Relaxed structures: I-42d CuInTe2(001) on I4/mmm K2HgO2(001)

2 cells of CuInTe2(001) on 5 of K2HgO2(001), with [110] along [2-10]; the film is strained by −1.8% and −1.8% in the plane and +2.5% along its normal. The learned potential PET-MAD placed the film on the substrate, for up to three pairs of terminations. DFT then relaxed up to 6 Å on each side of the interface, with the rest of the substrate held and the rest of the film rigid, and the same atoms of each slab alone.

The interface (16 Cu, 15 Hg, 16 In, 30 K, 30 O and 32 Te atoms), relaxed in r2SCAN+rVV10:
139
Lattice="3.856 7.7119 0 -7.7119 3.856 0 0 0 61.44" pbc="T T F"
K -1.921 1.931 6.902
K -5.777 5.787 6.902
K -1.921 5.787 6.902
K 1.935 5.787 6.902
K -1.921 9.643 6.902
O -7.704 3.859 7.323
O -3.848 3.859 7.323
O 0.008 3.859 7.323
O -3.848 7.715 7.323
O 0.008 7.715 7.323
Hg -7.708 3.859 9.297
Hg -3.852 3.859 9.297
Hg 0.004 3.859 9.297
Hg -3.852 7.715 9.297
Hg 0.004 7.715 9.297
O -3.861 3.855 11.268
O -0.005 3.855 11.268
O -3.861 7.711 11.268
O -0.005 7.711 11.268
O 3.851 7.711 11.268
K -1.928 1.928 11.654
K -5.784 5.784 11.654
K -1.928 5.784 11.654
K 1.928 5.784 11.654
K -1.928 9.64 11.654
K 0 0 13.893
K -3.856 3.856 13.893
K 0 3.856 13.893
K -3.856 7.712 13.893
K 0 7.712 13.893
O -1.928 1.928 14.284
O -5.784 5.784 14.284
O -1.928 5.784 14.284
O 1.928 5.784 14.284
O -1.928 9.64 14.284
Hg -1.928 1.928 16.27
Hg -5.784 5.784 16.27
Hg -1.928 5.784 16.27
Hg 1.928 5.784 16.27
Hg -1.928 9.64 16.27
O -1.928 1.928 18.257
O -5.784 5.784 18.257
O -1.928 5.784 18.257
O 1.928 5.784 18.257
O -1.928 9.64 18.257
K 0 0 18.648
K -3.856 3.856 18.648
K 0 3.856 18.648
K -3.856 7.712 18.648
K 0 7.712 18.648
K -1.928 1.928 20.887
K -5.784 5.784 20.887
K -1.928 5.784 20.887
K 1.928 5.784 20.887
K -1.928 9.64 20.887
O 0 3.85 21.245
O -0.008 7.714 21.247
O -7.703 3.86 21.254
O -3.854 7.713 21.323
O -3.854 3.85 21.386
Hg -7.683 3.87 23.223
Hg -0.016 3.851 23.214
Hg -0.04 7.755 23.214
Hg -3.873 7.72 23.296
Hg -3.857 3.852 23.36
O -7.689 3.871 25.184
O -0.031 3.869 25.174
O -0.05 7.78 25.176
O -3.888 3.886 25.342
O -3.884 7.711 25.267
K 1.843 5.851 25.488
K -1.88 1.893 25.632
K -1.906 5.83 25.708
K -1.971 9.654 25.74
K -5.813 5.826 25.79
Te -3.417 3.693 28.204
Te -4.399 8.826 28.417
Cu -3.728 2.338 30.311
Cu -5.613 8 30.429
In -2.466 4.795 30.46
In -4.304 10.531 30.481
Te 1.741 8.589 31.736
Te -0.01 4.335 31.814
Te -4.032 6.624 31.919
Te -1.905 10.095 31.894
Cu -1.078 2.579 33.403
In 0.815 6.503 33.429
In -4.976 4.533 33.49
Cu -2.998 8.384 33.46
Te 0.613 1.543 35.034
Te -2.838 3.599 35.033
Te -1.315 7.327 35.034
Te -4.766 9.383 35.033
Cu -2.078 5.463 36.623
In -5.935 7.392 36.624
In -0.151 9.32 36.624
Cu -4.006 11.247 36.623
Te -0.213 4.707 38.214
Te -3.938 6.231 38.213
Te 1.846 8.159 38.213
Te -2.141 10.491 38.214
In -1.11 2.577 39.803
Cu -4.965 4.505 39.802
Cu 0.819 6.433 39.802
In -3.038 8.361 39.803
Te -3.243 3.471 41.392
Te 2.541 5.399 41.392
Te -6.694 5.527 41.391
Te -0.91 7.455 41.391
In -2.079 5.464 42.982
Cu -5.934 7.391 42.981
Cu -0.15 9.319 42.981
In -4.007 11.248 42.982
Te -0.082 4.303 44.571
Te -4.069 6.635 44.572
Te 1.715 8.563 44.572
Te -2.01 10.087 44.571
Cu -1.109 2.577 46.16
In -4.966 4.505 46.161
In 0.818 6.433 46.161
Cu -3.037 8.361 46.16
Te -2.838 3.599 47.749
Te -4.766 9.383 47.749
Te 0.613 1.543 47.75
Te -1.315 7.327 47.75
In 1.764 3.575 49.321
In -0.164 9.358 49.321
Cu -2.088 5.443 49.355
Cu -4.016 11.227 49.355
Te -4 6.202 50.925
Te 1.784 8.13 50.925
Te -0.222 4.69 50.968
Te -2.149 10.474 50.968
In -0.5 2.267 52.339
In -2.428 8.05 52.339
Cu -5.574 4.873 52.431
Cu 0.21 6.801 52.431
Te -6.92 5.238 54.472
Te -1.136 7.166 54.472

The strained slab of I-42d CuInTe2(001) alone (16 Cu, 16 In and 32 Te atoms), relaxed in r2SCAN+rVV10:
64
Lattice="3.856 7.7119 0 -7.7119 3.856 0 0 0 40.32" pbc="T T F"
Te -2.928 3.386 7.092
Te -4.856 9.17 7.092
Cu -3.762 2.293 9.151
Cu 2.022 4.221 9.151
In -2.393 4.904 9.181
In 3.391 6.832 9.181
Te -0.035 4.344 10.634
Te -4.082 6.657 10.591
Te 1.702 8.585 10.591
Te -1.963 10.128 10.634
Cu -1.108 2.592 12.197
In -4.993 4.569 12.232
In 0.791 6.497 12.232
Cu -3.036 8.376 12.197
Te 0.59 1.562 13.802
Te -2.861 3.619 13.8
Te -1.338 7.347 13.802
Te -4.789 9.403 13.8
In 1.754 3.556 15.391
Cu -2.101 5.483 15.39
Cu 3.683 7.411 15.39
In -0.174 9.34 15.391
Te -0.236 4.726 16.981
Te -3.961 6.251 16.98
Te 1.823 8.179 16.98
Te -2.164 10.51 16.981
In -1.133 2.597 18.571
Cu -4.988 4.525 18.569
Cu 0.796 6.453 18.569
In -3.061 8.381 18.571
Te -3.266 3.49 20.16
Te 2.518 5.418 20.16
Te -6.717 5.547 20.159
Te -0.933 7.475 20.159
Cu 1.755 3.555 21.748
In -2.102 5.484 21.749
In 3.682 7.412 21.749
Cu -0.173 9.339 21.748
Te -0.105 4.323 23.338
Te -4.092 6.654 23.339
Te 1.692 8.582 23.339
Te -2.033 10.107 23.338
Cu -1.132 2.597 24.927
In -4.989 4.525 24.929
In 0.795 6.453 24.929
Cu -3.06 8.381 24.927
Te 0.59 1.562 26.518
Te -2.861 3.619 26.517
Te -1.338 7.347 26.518
Te -4.789 9.403 26.517
In 1.741 3.594 28.089
Cu -2.111 5.463 28.123
Cu 3.673 7.391 28.123
In -0.187 9.378 28.089
Te -0.245 4.71 29.736
Te -4.023 6.221 29.692
Te 1.761 8.149 29.692
Te -2.172 10.494 29.736
In -0.523 2.286 31.106
In -2.451 8.07 31.106
Cu -5.597 4.893 31.199
Cu 0.187 6.821 31.199
Te -6.943 5.258 33.24
Te -1.16 7.186 33.24
